Relaxed structures from a DFT study of the ligand transfer O* + CCl4 → O-CCl3* + Cl*, which hands Cl to a top Si atom (originally bonded to 4 O) on amorphous SiO2 with 1.4 free OH per nm²

They can include metastable forms and reference structures, such as a clean host or a free molecule. Learned potentials proposed many of the starting structures, and made any amorphous part.

A slab (H8O58Si29), relaxed in r2SCAN+rVV10 with the first 34 atoms held:
95
Lattice="12.0481 0 0 -0.1842 12.0409 0 0 0 27.5" pbc="T T F"
H 6.495 8.504 6
H 1.397 2.37 6.221
H 5.891 4.253 6.189
H 11.44 11.547 6.235
O 0.269 11.591 6.618
O 0.771 2.226 6.933
O 8.161 3.645 7.092
H 10.633 4.226 7.212
Si 6.606 3.958 7.436
Si 6.571 8.685 7.449
Si 0.771 0.764 7.654
O 7.192 10.182 7.743
H 2.94 4.14 7.884
Si 9.444 3.98 8.027
O 5.941 2.668 8.148
O 7.549 7.546 8.092
O 5.076 8.57 8.086
O 2.237 0.405 8.21
O 6.488 5.182 8.481
O 9.145 0.083 8.704
O 11.695 0.874 8.784
O 9.067 5.368 8.81
O 3.884 10.753 8.875
O 9.703 2.679 8.951
Si 7.654 6.183 8.968
Si 7.948 10.878 9
Si 3.326 0.06 9.347
Si 10.2 1.178 9.301
Si 4.285 9.267 9.312
O 8.806 9.659 9.647
O 2.968 8.441 9.835
O 6.863 11.426 10.101
O 5.329 9.28 10.562
O 2.308 11.819 10.685
Si 2.979 4.293 9.356
O 3.065 5.886 9.526
Si 5.342 2.505 9.634
O 4.484 1.143 9.652
O 4.337 3.699 10.005
O 1.748 3.639 10.209
O 6.596 2.64 10.644
O 7.391 6.403 10.552
Si 2.863 7.042 10.606
O 10.461 1.074 10.869
O 1.408 6.805 11.283
Si 9.111 9.525 11.276
O 9.171 3.241 11.546
O 4.099 7.122 11.667
O 10.528 10.163 11.725
Si 7.07 11.621 11.682
Si 7.734 2.517 11.76
Si 1.37 3.32 11.767
O 9.016 7.994 11.783
O 8.113 0.937 11.866
Si 10.458 2.293 11.924
O 11.811 3.156 11.876
Si 7.741 7.005 12.012
Si 5.053 8.419 11.955
O 7.956 10.337 12.084
Si 2.03 0.292 12.163
O 2.093 1.931 12.232
O 6.458 7.871 12.525
O 0.316 11.906 12.499
O 5.792 11.918 12.645
O 1.783 4.628 12.679
Si 1.205 6.166 12.764
O 4.316 9.384 13.012
Si 11.336 10.755 13.01
O 8.071 5.893 13.142
O 7.212 2.977 13.19
O 10.219 1.581 13.333
O 2.828 11.635 13.254
O 11.742 6.119 13.353
O 0.22 9.546 13.559
O 1.946 7.296 13.699
Si 3.612 10.435 14.023
O 10.254 11.319 14.142
Si 9.331 0.516 14.226
Si 6.262 0.076 14.279
O 7.694 11.703 14.321
Si 1.202 8.578 14.418
Si 7.534 2.648 14.751
Si 8.259 5.686 14.763
O 2.472 9.557 14.867
O 4.857 11.165 14.866
O 6.254 1.573 14.983
Si 11.401 6.347 14.95
O 9.795 6.16 15.099
O 8.814 1.741 15.235
O 7.842 4.17 15.277
O 0.101 7.78 15.379
H 7.284 7.573 15.464
O 7.232 6.624 15.591
O 0.001 5.178 15.868
H 0.838 5.359 16.298

A slab (CCl4H8O58Si29), relaxed in r2SCAN+rVV10 with the first 34 atoms held:
100
Lattice="12.0481 0 0 -0.1842 12.0409 0 0 0 27.5" pbc="T T F"
H 6.495 8.504 6
H 1.397 2.37 6.221
H 5.891 4.253 6.189
H 11.44 11.547 6.235
O 0.269 11.591 6.618
O 0.771 2.226 6.933
O 8.161 3.645 7.092
H 10.633 4.226 7.212
Si 6.606 3.958 7.436
Si 6.571 8.685 7.449
Si 0.771 0.764 7.654
O 7.192 10.182 7.743
H 2.94 4.14 7.884
Si 9.444 3.98 8.027
O 5.941 2.668 8.148
O 7.549 7.546 8.092
O 5.076 8.57 8.086
O 2.237 0.405 8.21
O 6.488 5.182 8.481
O 9.145 0.083 8.704
O 11.695 0.874 8.784
O 9.067 5.368 8.81
O 3.884 10.753 8.875
O 9.703 2.679 8.951
Si 7.654 6.183 8.968
Si 7.948 10.878 9
Si 3.326 0.06 9.347
Si 10.2 1.178 9.301
Si 4.285 9.267 9.312
O 8.806 9.659 9.647
O 2.968 8.441 9.835
O 6.863 11.426 10.101
O 5.329 9.28 10.562
O 2.308 11.819 10.685
Si 2.98 4.297 9.356
O 3.076 5.889 9.524
Si 5.34 2.504 9.634
O 4.485 1.141 9.651
O 4.336 3.697 10.006
O 1.745 3.65 10.208
O 6.596 2.638 10.644
O 7.392 6.404 10.552
Si 2.864 7.042 10.608
O 10.46 1.075 10.87
O 1.41 6.792 11.282
Si 9.113 9.528 11.275
O 9.172 3.245 11.539
O 4.098 7.127 11.67
O 10.531 10.163 11.719
Si 7.07 11.624 11.682
Si 7.735 2.52 11.758
Si 1.376 3.324 11.768
O 9.015 7.998 11.784
O 8.114 0.94 11.873
Si 10.459 2.299 11.917
O 11.815 3.156 11.881
Si 7.739 7.01 12.012
Si 5.051 8.424 11.958
O 7.96 10.343 12.085
Si 2.029 0.296 12.16
O 2.104 1.935 12.217
O 6.458 7.875 12.526
O 0.308 11.922 12.483
O 5.79 11.924 12.643
O 1.788 4.625 12.686
Si 1.209 6.164 12.77
O 4.318 9.395 13.014
Si 11.34 10.764 13.001
O 8.072 5.899 13.144
O 7.217 2.988 13.187
O 10.214 1.598 13.334
O 2.818 11.636 13.256
O 11.743 6.109 13.353
O 0.236 9.569 13.552
O 1.94 7.309 13.69
Si 3.606 10.439 14.027
O 10.246 11.326 14.124
Si 9.323 0.518 14.219
Si 6.256 0.081 14.277
O 7.687 11.708 14.324
Si 1.199 8.583 14.417
Si 7.535 2.655 14.748
Si 8.26 5.693 14.764
O 2.475 9.552 14.872
O 4.852 11.175 14.866
O 6.254 1.584 14.975
Si 11.411 6.358 14.953
O 9.801 6.145 15.106
O 8.816 1.746 15.232
Cl 0.359 1.986 15.27
O 7.848 4.173 15.278
O 0.074 7.804 15.358
H 7.266 7.576 15.457
Cl 3.193 2.482 15.613
O 7.235 6.627 15.594
H 11.882 4.384 15.914
O 0.135 5.297 15.899
C 1.751 1.835 16.387
Cl 1.986 0.116 16.747
Cl 1.402 2.72 17.875

A slab (CCl4H8O58Si29), relaxed in r2SCAN+rVV10 with the first 34 atoms held:
100
Lattice="12.0481 0 0 -0.1842 12.0409 0 0 0 27.5" pbc="T T F"
H 6.495 8.504 6
H 1.397 2.37 6.221
H 5.891 4.253 6.189
H 11.44 11.547 6.235
O 0.269 11.591 6.618
O 0.771 2.226 6.933
O 8.161 3.645 7.092
H 10.633 4.226 7.212
Si 6.606 3.958 7.436
Si 6.571 8.685 7.449
Si 0.771 0.764 7.654
O 7.192 10.182 7.743
H 2.94 4.14 7.884
Si 9.444 3.98 8.027
O 5.941 2.668 8.148
O 7.549 7.546 8.092
O 5.076 8.57 8.086
O 2.237 0.405 8.21
O 6.488 5.182 8.481
O 9.145 0.083 8.704
O 11.695 0.874 8.784
O 9.067 5.368 8.81
O 3.884 10.753 8.875
O 9.703 2.679 8.951
Si 7.654 6.183 8.968
Si 7.948 10.878 9
Si 3.326 0.06 9.347
Si 10.2 1.178 9.301
Si 4.285 9.267 9.312
O 8.806 9.659 9.647
O 2.968 8.441 9.835
O 6.863 11.426 10.101
O 5.329 9.28 10.562
O 2.308 11.819 10.685
Si 2.982 4.297 9.356
O 3.078 5.889 9.523
Si 5.341 2.504 9.633
O 4.485 1.141 9.651
O 4.337 3.696 10.007
O 1.747 3.65 10.208
O 6.597 2.634 10.642
O 7.393 6.403 10.553
Si 2.865 7.041 10.607
O 10.459 1.075 10.87
O 1.411 6.79 11.279
Si 9.113 9.527 11.275
O 9.172 3.245 11.539
O 4.098 7.126 11.67
O 10.531 10.164 11.717
Si 7.069 11.623 11.682
Si 7.735 2.52 11.757
Si 1.377 3.324 11.767
O 9.015 7.997 11.784
O 8.114 0.939 11.878
Si 10.46 2.3 11.917
O 11.816 3.157 11.879
Si 7.739 7.01 12.013
Si 5.05 8.424 11.958
O 7.96 10.342 12.085
Si 2.028 0.296 12.16
O 2.104 1.935 12.218
O 6.458 7.876 12.524
O 0.307 11.923 12.483
O 5.789 11.922 12.642
O 1.788 4.625 12.686
Si 1.208 6.164 12.768
O 4.316 9.395 13.013
Si 11.339 10.765 13
O 8.072 5.9 13.146
O 7.213 2.991 13.184
O 10.217 1.6 13.335
O 11.742 6.108 13.35
O 2.816 11.636 13.256
O 0.234 9.571 13.552
O 1.938 7.309 13.688
Si 3.604 10.438 14.027
O 10.243 11.327 14.121
Si 9.32 0.52 14.215
Si 6.253 0.081 14.276
O 7.685 11.708 14.325
Si 1.197 8.583 14.415
Si 7.53 2.658 14.744
Si 8.262 5.694 14.766
O 2.474 9.551 14.871
O 4.85 11.175 14.866
O 6.25 1.585 14.971
Si 11.414 6.356 14.95
O 9.805 6.141 15.106
O 8.811 1.748 15.227
Cl 0.363 1.982 15.276
O 7.84 4.175 15.276
O 0.073 7.803 15.356
H 7.333 7.584 15.522
Cl 3.208 2.415 15.632
O 7.244 6.633 15.6
H 11.91 4.378 15.893
O 0.144 5.297 15.893
C 1.747 1.808 16.401
Cl 1.94 0.086 16.773
Cl 1.411 2.712 17.881

A slab (CCl4H8O58Si29), relaxed in r2SCAN+rVV10 with the first 34 atoms held:
100
Lattice="12.0481 0 0 -0.1842 12.0409 0 0 0 27.5" pbc="T T F"
H 6.495 8.504 6
H 1.397 2.37 6.221
H 5.891 4.253 6.189
H 11.44 11.547 6.235
O 0.269 11.591 6.618
O 0.771 2.226 6.933
O 8.161 3.645 7.092
H 10.633 4.226 7.212
Si 6.606 3.958 7.436
Si 6.571 8.685 7.449
Si 0.771 0.764 7.654
O 7.192 10.182 7.743
H 2.94 4.14 7.884
Si 9.444 3.98 8.027
O 5.941 2.668 8.148
O 7.549 7.546 8.092
O 5.076 8.57 8.086
O 2.237 0.405 8.21
O 6.488 5.182 8.481
O 9.145 0.083 8.704
O 11.695 0.874 8.784
O 9.067 5.368 8.81
O 3.884 10.753 8.875
O 9.703 2.679 8.951
Si 7.654 6.183 8.968
Si 7.948 10.878 9
Si 3.326 0.06 9.347
Si 10.2 1.178 9.301
Si 4.285 9.267 9.312
O 8.806 9.659 9.647
O 2.968 8.441 9.835
O 6.863 11.426 10.101
O 5.329 9.28 10.562
O 2.308 11.819 10.685
Si 3.029 4.295 9.38
O 4.461 1.152 9.64
Si 5.362 2.472 9.626
O 2.988 5.88 9.63
O 4.424 3.722 10.013
O 1.824 3.586 10.21
O 6.694 2.354 10.544
O 7.335 6.413 10.535
Si 2.814 7.074 10.68
O 10.399 1.072 10.878
Si 9.131 9.457 11.26
O 1.391 6.929 11.462
O 9.115 3.208 11.594
O 11.782 3.244 11.696
O 4.073 7.136 11.711
O 10.583 10.036 11.654
Si 7.071 11.547 11.699
Si 7.699 2.462 11.773
Si 1.357 3.361 11.759
O 8.984 7.93 11.774
Si 10.481 2.332 11.896
Si 5.03 8.437 11.949
Si 7.664 6.999 12.008
O 7.996 10.299 12.073
Si 2.008 0.306 12.153
O 8.17 0.866 12.165
O 1.987 1.94 12.248
O 6.434 7.921 12.523
O 0.332 11.802 12.479
O 5.769 11.842 12.603
O 1.79 4.678 12.654
Si 1.119 6.18 12.896
O 4.261 9.44 12.923
O 6.898 3.019 13.016
Si 11.272 10.718 12.972
O 7.844 5.83 13.099
O 2.882 11.753 13.223
O 10.373 1.655 13.338
O 11.666 5.853 13.423
O 0.06 9.525 13.715
Si 9.143 0.582 13.915
Si 3.629 10.509 13.944
O 10.053 11.36 13.86
O 1.646 7.311 13.974
Si 6.027 12.033 14.26
H 11.285 2.705 14.364
O 7.61 11.659 14.385
Si 7.157 2.644 14.588
O 11.858 3.453 14.613
Si 1.211 8.769 14.567
O 9.6 4.861 14.714
Si 11.201 4.918 14.696
Si 8.08 5.389 14.65
O 8.571 1.886 14.817
O 2.52 9.688 14.784
O 6.004 1.51 14.854
O 4.851 11.092 14.864
O 7.169 4.132 15.225
O 7.773 6.701 15.533
O 0.626 8.532 16.091
Cl 10.093 8.876 16.202
Cl 11.859 5.688 16.451
H 7.825 6.652 16.489
Cl -0.01 11.003 16.697
C 11.765 9.208 16.788
Cl 11.872 8.724 18.498

A slab (CCl4H8O58Si29), relaxed in r2SCAN+rVV10 with the first 34 atoms held:
100
Lattice="12.0481 0 0 -0.1842 12.0409 0 0 0 27.5" pbc="T T F"
H 6.495 8.504 6
H 1.397 2.37 6.221
H 5.891 4.253 6.189
H 11.44 11.547 6.235
O 0.269 11.591 6.618
O 0.771 2.226 6.933
O 8.161 3.645 7.092
H 10.633 4.226 7.212
Si 6.606 3.958 7.436
Si 6.571 8.685 7.449
Si 0.771 0.764 7.654
O 7.192 10.182 7.743
H 2.94 4.14 7.884
Si 9.444 3.98 8.027
O 5.941 2.668 8.148
O 7.549 7.546 8.092
O 5.076 8.57 8.086
O 2.237 0.405 8.21
O 6.488 5.182 8.481
O 9.145 0.083 8.704
O 11.695 0.874 8.784
O 9.067 5.368 8.81
O 3.884 10.753 8.875
O 9.703 2.679 8.951
Si 7.654 6.183 8.968
Si 7.948 10.878 9
Si 3.326 0.06 9.347
Si 10.2 1.178 9.301
Si 4.285 9.267 9.312
O 8.806 9.659 9.647
O 2.968 8.441 9.835
O 6.863 11.426 10.101
O 5.329 9.28 10.562
O 2.308 11.819 10.685
Si 3.027 4.293 9.379
O 4.461 1.152 9.64
Si 5.361 2.472 9.626
O 2.985 5.878 9.629
O 4.423 3.721 10.013
O 1.822 3.581 10.207
O 6.691 2.353 10.547
O 7.329 6.417 10.533
Si 2.815 7.073 10.679
O 10.401 1.073 10.879
Si 9.129 9.453 11.261
O 1.393 6.933 11.462
O 9.113 3.205 11.588
O 11.78 3.246 11.699
O 4.075 7.134 11.708
O 10.581 10.029 11.657
Si 7.071 11.545 11.699
Si 7.699 2.459 11.774
Si 1.357 3.359 11.757
O 8.979 7.926 11.776
Si 10.479 2.333 11.899
Si 5.026 8.439 11.948
Si 7.654 7.001 12.008
O 7.995 10.296 12.072
Si 2.006 0.304 12.153
O 8.172 0.863 12.166
O 1.983 1.937 12.248
O 6.43 7.93 12.524
O 0.33 11.796 12.478
O 1.797 4.677 12.646
O 5.767 11.839 12.601
Si 1.124 6.177 12.892
O 4.249 9.44 12.916
O 6.903 3.011 13.021
Si 11.271 10.714 12.973
O 7.808 5.828 13.098
O 2.877 11.752 13.227
O 10.372 1.659 13.342
O 11.67 5.842 13.409
O 0.057 9.521 13.72
Si 9.143 0.579 13.917
Si 3.624 10.506 13.945
O 10.055 11.361 13.862
O 1.641 7.304 13.978
Si 6.026 12.026 14.26
H 11.352 2.687 14.371
O 7.608 11.651 14.381
Si 7.157 2.635 14.593
O 11.912 3.449 14.61
O 9.597 4.746 14.59
Si 8.103 5.352 14.627
Si 1.208 8.763 14.57
Si 11.191 4.886 14.659
O 8.568 1.873 14.829
O 2.518 9.682 14.784
O 6.001 1.502 14.854
O 4.85 11.085 14.861
O 7.168 4.125 15.227
O 7.92 6.663 15.545
O 0.622 8.52 16.092
Cl 10.108 8.973 16.258
Cl 11.704 5.707 16.441
H 8.158 6.627 16.474
Cl 0.094 11.013 16.718
C 11.805 9.231 16.811
Cl -0.122 8.734 18.516

A slab (CCl4H8O58Si29), relaxed in r2SCAN+rVV10 with the first 34 atoms held:
100
Lattice="12.0481 0 0 -0.1842 12.0409 0 0 0 27.5" pbc="T T F"
H 6.495 8.504 6
H 1.397 2.37 6.221
H 5.891 4.253 6.189
H 11.44 11.547 6.235
O 0.269 11.591 6.618
O 0.771 2.226 6.933
O 8.161 3.645 7.092
H 10.633 4.226 7.212
Si 6.606 3.958 7.436
Si 6.571 8.685 7.449
Si 0.771 0.764 7.654
O 7.192 10.182 7.743
H 2.94 4.14 7.884
Si 9.444 3.98 8.027
O 5.941 2.668 8.148
O 7.549 7.546 8.092
O 5.076 8.57 8.086
O 2.237 0.405 8.21
O 6.488 5.182 8.481
O 9.145 0.083 8.704
O 11.695 0.874 8.784
O 9.067 5.368 8.81
O 3.884 10.753 8.875
O 9.703 2.679 8.951
Si 7.654 6.183 8.968
Si 7.948 10.878 9
Si 3.326 0.06 9.347
Si 10.2 1.178 9.301
Si 4.285 9.267 9.312
O 8.806 9.659 9.647
O 2.968 8.441 9.835
O 6.863 11.426 10.101
O 5.329 9.28 10.562
O 2.308 11.819 10.685
Si 3.024 4.291 9.38
O 4.461 1.152 9.64
Si 5.361 2.473 9.626
O 2.979 5.876 9.632
O 4.421 3.721 10.013
O 1.819 3.577 10.206
O 6.69 2.357 10.549
O 7.326 6.419 10.532
Si 2.817 7.074 10.68
O 10.404 1.071 10.879
Si 9.13 9.453 11.261
O 1.396 6.941 11.467
O 9.113 3.2 11.594
O 11.778 3.243 11.707
O 4.078 7.133 11.707
O 10.58 10.031 11.665
Si 7.072 11.544 11.699
Si 7.699 2.455 11.776
Si 1.354 3.356 11.758
O 8.98 7.925 11.774
Si 10.479 2.326 11.904
Si 5.028 8.438 11.947
Si 7.653 7.003 12.006
O 7.995 10.295 12.072
Si 2.007 0.299 12.156
O 8.171 0.86 12.162
O 1.975 1.933 12.249
O 6.432 7.934 12.524
O 0.341 11.776 12.496
O 1.795 4.677 12.643
O 5.769 11.837 12.604
Si 1.114 6.174 12.888
O 4.252 9.441 12.913
O 6.905 3.004 13.026
Si 11.273 10.699 12.988
O 7.799 5.828 13.093
O 2.893 11.762 13.223
O 10.376 1.646 13.346
O 11.654 5.831 13.377
O 0.038 9.492 13.734
Si 9.148 0.572 13.926
Si 3.63 10.509 13.938
O 10.06 11.349 13.884
O 1.613 7.289 13.995
Si 6.029 12.021 14.261
H 11.381 2.694 14.4
O 7.611 11.647 14.382
O 9.584 4.697 14.533
Si 7.158 2.627 14.598
O 11.926 3.467 14.63
Si 11.171 4.889 14.634
Si 8.105 5.335 14.613
Si 1.208 8.758 14.581
O 8.571 1.866 14.835
O 2.515 9.685 14.763
O 6.004 1.495 14.861
O 4.854 11.078 14.863
O 7.165 4.12 15.231
O 7.972 6.645 15.541
O 0.629 8.544 16.11
Cl 11.604 5.783 16.4
H 8.076 6.57 16.491
Cl 0.217 11.092 16.636
C 0.58 9.384 17.142
Cl 2.133 9.404 18.042
Cl 11.334 8.864 18.256

A slab (CCl4H8O58Si29), relaxed in r2SCAN+rVV10 with the first 34 atoms held:
100
Lattice="12.0481 0 0 -0.1842 12.0409 0 0 0 27.5" pbc="T T F"
H 6.495 8.504 6
H 1.397 2.37 6.221
H 5.891 4.253 6.189
H 11.44 11.547 6.235
O 0.269 11.591 6.618
O 0.771 2.226 6.933
O 8.161 3.645 7.092
H 10.633 4.226 7.212
Si 6.606 3.958 7.436
Si 6.571 8.685 7.449
Si 0.771 0.764 7.654
O 7.192 10.182 7.743
H 2.94 4.14 7.884
Si 9.444 3.98 8.027
O 5.941 2.668 8.148
O 7.549 7.546 8.092
O 5.076 8.57 8.086
O 2.237 0.405 8.21
O 6.488 5.182 8.481
O 9.145 0.083 8.704
O 11.695 0.874 8.784
O 9.067 5.368 8.81
O 3.884 10.753 8.875
O 9.703 2.679 8.951
Si 7.654 6.183 8.968
Si 7.948 10.878 9
Si 3.326 0.06 9.347
Si 10.2 1.178 9.301
Si 4.285 9.267 9.312
O 8.806 9.659 9.647
O 2.968 8.441 9.835
O 6.863 11.426 10.101
O 5.329 9.28 10.562
O 2.308 11.819 10.685
Si 3.024 4.291 9.38
O 4.461 1.152 9.64
Si 5.361 2.473 9.626
O 2.979 5.876 9.632
O 4.42 3.721 10.013
O 1.819 3.577 10.206
O 6.689 2.358 10.549
O 7.325 6.42 10.531
Si 2.816 7.074 10.68
O 10.404 1.071 10.879
Si 9.13 9.452 11.261
O 1.396 6.941 11.467
O 9.113 3.2 11.593
O 11.778 3.242 11.708
O 4.078 7.132 11.707
O 10.579 10.03 11.667
Si 7.072 11.544 11.699
Si 7.699 2.455 11.776
Si 1.354 3.356 11.758
O 8.979 7.925 11.774
Si 10.478 2.326 11.904
Si 5.028 8.438 11.947
Si 7.652 7.003 12.005
O 7.995 10.295 12.073
Si 2.007 0.299 12.156
O 8.171 0.86 12.162
O 1.976 1.933 12.249
O 6.432 7.935 12.524
O 0.34 11.777 12.496
O 1.794 4.677 12.643
O 5.769 11.836 12.604
Si 1.114 6.174 12.888
O 4.25 9.44 12.912
O 6.906 3.004 13.027
Si 11.274 10.7 12.99
O 7.795 5.826 13.091
O 2.891 11.761 13.224
O 10.374 1.646 13.345
O 11.653 5.832 13.377
O 0.04 9.494 13.735
Si 9.149 0.572 13.928
Si 3.63 10.509 13.939
O 10.062 11.349 13.888
O 1.613 7.288 13.996
Si 6.029 12.02 14.261
H 11.377 2.695 14.399
O 7.612 11.647 14.381
O 9.582 4.698 14.53
Si 7.159 2.626 14.599
O 11.923 3.468 14.63
Si 11.168 4.89 14.634
Si 8.102 5.335 14.611
Si 1.21 8.758 14.582
O 8.571 1.866 14.837
O 2.517 9.683 14.765
O 6.004 1.494 14.861
O 4.854 11.078 14.863
O 7.164 4.119 15.231
O 7.967 6.645 15.537
O 0.628 8.542 16.11
Cl 11.597 5.785 16.4
H 8.082 6.575 16.486
Cl 0.244 11.091 16.65
C 0.59 9.377 17.146
Cl 2.144 9.375 18.044
Cl 11.339 8.866 18.259

A slab (CCl4H8O58Si29), relaxed in r2SCAN+rVV10 with the first 34 atoms held:
100
Lattice="12.0481 0 0 -0.1842 12.0409 0 0 0 27.5" pbc="T T F"
H 6.495 8.504 6
H 1.397 2.37 6.221
H 5.891 4.253 6.189
H 11.44 11.547 6.235
O 0.269 11.591 6.618
O 0.771 2.226 6.933
O 8.161 3.645 7.092
H 10.633 4.226 7.212
Si 6.606 3.958 7.436
Si 6.571 8.685 7.449
Si 0.771 0.764 7.654
O 7.192 10.182 7.743
H 2.94 4.14 7.884
Si 9.444 3.98 8.027
O 5.941 2.668 8.148
O 7.549 7.546 8.092
O 5.076 8.57 8.086
O 2.237 0.405 8.21
O 6.488 5.182 8.481
O 9.145 0.083 8.704
O 11.695 0.874 8.784
O 9.067 5.368 8.81
O 3.884 10.753 8.875
O 9.703 2.679 8.951
Si 7.654 6.183 8.968
Si 7.948 10.878 9
Si 3.326 0.06 9.347
Si 10.2 1.178 9.301
Si 4.285 9.267 9.312
O 8.806 9.659 9.647
O 2.968 8.441 9.835
O 6.863 11.426 10.101
O 5.329 9.28 10.562
O 2.308 11.819 10.685
Si 2.946 4.309 9.371
O 4.469 1.154 9.649
Si 5.322 2.518 9.627
O 2.964 5.897 9.598
O 4.32 3.719 9.991
O 1.724 3.658 10.238
O 7.326 6.414 10.533
O 6.571 2.636 10.642
Si 2.825 7.074 10.668
O 10.479 1.1 10.873
Si 9.124 9.48 11.291
O 1.403 6.937 11.437
O 9.13 3.253 11.537
Si 7.714 2.489 11.744
O 4.084 7.133 11.701
Si 7.1 11.601 11.672
O 8.136 0.921 11.824
Si 1.319 3.375 11.796
O 8.97 7.937 11.774
O 10.547 10.066 11.83
Si 10.43 2.327 11.924
O 11.76 3.219 11.881
Si 5.041 8.435 11.94
Si 7.656 6.99 12.004
O 7.981 10.321 12.081
Si 2.037 0.321 12.161
O 2.019 1.963 12.238
O 6.438 7.924 12.536
O 0.361 11.829 12.528
O 5.822 11.885 12.631
O 1.692 4.695 12.723
Si 1.081 6.227 12.869
O 4.287 9.454 12.908
O 7.788 5.808 13.1
Si 11.347 10.733 13.097
O 7.174 2.881 13.182
O 11.548 6.078 13.233
O 2.924 11.767 13.233
O 10.207 1.631 13.345
O 0.211 9.573 13.794
Si 3.712 10.536 13.942
O 1.678 7.314 13.954
Si 9.339 0.569 14.245
O 10.276 11.383 14.184
Si 6.306 0.009 14.258
O 7.738 11.707 14.303
Si 1.352 8.771 14.607
Si 7.941 5.404 14.69
Si 10.816 6.094 14.687
Si 7.359 2.554 14.762
O 9.546 5.117 14.796
O 2.65 9.697 14.829
O 4.956 11.088 14.857
O 6.153 1.461 14.986
Cl 10.026 7.972 15.021
O 8.735 1.783 15.229
O 7.253 4.058 15.329
H 7.552 7.458 15.463
O 7.308 6.546 15.635
O 11.953 5.694 15.75
O 0.75 8.547 16.135
H 11.882 5.958 16.676
Cl 2.818 7.307 17.152
C 1.365 8.349 17.295
Cl 1.84 9.895 18.066
Cl 0.196 7.523 18.412

A slab (CCl4H8O58Si29), relaxed in r2SCAN+rVV10 with the first 34 atoms held:
100
Lattice="12.0481 0 0 -0.1842 12.0409 0 0 0 27.5" pbc="T T F"
H 6.495 8.504 6
H 1.397 2.37 6.221
H 5.891 4.253 6.189
H 11.44 11.547 6.235
O 0.269 11.591 6.618
O 0.771 2.226 6.933
O 8.161 3.645 7.092
H 10.633 4.226 7.212
Si 6.606 3.958 7.436
Si 6.571 8.685 7.449
Si 0.771 0.764 7.654
O 7.192 10.182 7.743
H 2.94 4.14 7.884
Si 9.444 3.98 8.027
O 5.941 2.668 8.148
O 7.549 7.546 8.092
O 5.076 8.57 8.086
O 2.237 0.405 8.21
O 6.488 5.182 8.481
O 9.145 0.083 8.704
O 11.695 0.874 8.784
O 9.067 5.368 8.81
O 3.884 10.753 8.875
O 9.703 2.679 8.951
Si 7.654 6.183 8.968
Si 7.948 10.878 9
Si 3.326 0.06 9.347
Si 10.2 1.178 9.301
Si 4.285 9.267 9.312
O 8.806 9.659 9.647
O 2.968 8.441 9.835
O 6.863 11.426 10.101
O 5.329 9.28 10.562
O 2.308 11.819 10.685
Si 2.981 4.297 9.356
O 3.077 5.889 9.524
Si 5.341 2.504 9.634
O 4.485 1.141 9.651
O 4.336 3.697 10.006
O 1.746 3.65 10.208
O 6.596 2.636 10.644
O 7.392 6.404 10.552
Si 2.864 7.042 10.608
O 10.46 1.074 10.87
O 1.41 6.791 11.281
Si 9.113 9.528 11.275
O 9.172 3.245 11.539
O 4.098 7.126 11.67
O 10.532 10.163 11.718
Si 7.069 11.623 11.682
Si 7.735 2.52 11.758
Si 1.376 3.324 11.768
O 9.015 7.997 11.784
O 8.114 0.939 11.875
Si 10.46 2.299 11.917
O 11.815 3.156 11.88
Si 7.739 7.009 12.012
Si 5.051 8.424 11.958
O 7.96 10.342 12.085
Si 2.029 0.296 12.16
O 2.104 1.934 12.217
O 6.458 7.875 12.526
O 0.308 11.921 12.483
O 5.79 11.923 12.643
O 1.788 4.625 12.686
Si 1.209 6.164 12.77
O 4.317 9.395 13.014
Si 11.34 10.763 13
O 8.072 5.899 13.144
O 7.216 2.988 13.187
O 10.216 1.598 13.334
O 2.818 11.636 13.256
O 11.743 6.109 13.353
O 0.236 9.569 13.552
O 1.94 7.308 13.69
Si 3.605 10.439 14.027
O 10.246 11.326 14.124
Si 9.323 0.518 14.218
Si 6.256 0.081 14.277
O 7.687 11.708 14.324
Si 1.198 8.582 14.417
Si 7.534 2.655 14.747
Si 8.26 5.693 14.764
O 2.475 9.552 14.872
O 4.852 11.175 14.866
O 6.254 1.583 14.975
Si 11.411 6.357 14.952
O 9.802 6.143 15.106
O 8.815 1.745 15.231
Cl 0.359 1.986 15.27
O 7.848 4.173 15.278
O 0.074 7.803 15.358
H 7.266 7.576 15.456
Cl 3.191 2.492 15.613
O 7.235 6.627 15.594
H 11.884 4.382 15.91
O 0.135 5.295 15.897
C 1.752 1.838 16.385
Cl 1.993 0.118 16.741
Cl 1.401 2.718 17.876
